Relaxed structures: Fm-3m LaS(100) on Fm-3m Co(111)

3 cells of LaS(100) on 10 of Co(111), with [011] along [1-21]; the film is strained by +3.4% and −0.5% in the plane and −0.4% along its normal. The learned potential PET-MAD placed the film on the substrate, for up to three pairs of terminations. DFT then relaxed up to 6 Å on each side of the interface, with the rest of the substrate held and the rest of the film rigid, and the same atoms of each slab alone.

The strained slab of Fm-3m LaS(100) alone (12 La and 12 S atoms), relaxed in r2SCAN+rVV10:
24
Lattice="0 4.2894 0 -12.3824 0 0 0 0 22.4" pbc="T T F"
S -8.966 4.279 6.72
S -4.838 4.278 6.722
S -0.713 4.279 6.718
La -11.033 2.136 6.96
La -6.905 2.135 6.96
La -2.775 2.134 6.96
S -11.033 2.133 9.747
S -6.906 2.133 9.747
S -2.777 2.134 9.747
La -8.969 4.279 9.744
La -4.839 4.278 9.746
La -0.713 4.279 9.747
S -8.97 4.275 12.649
S -4.843 4.275 12.649
S -0.715 4.275 12.649
La -11.03 2.131 12.655
La -6.902 2.131 12.655
La -2.775 2.131 12.655
La -8.969 4.274 15.438
La -4.842 4.274 15.438
La -0.714 4.274 15.438
S -11.031 2.128 15.681
S -6.903 2.128 15.681
S -2.776 2.128 15.681
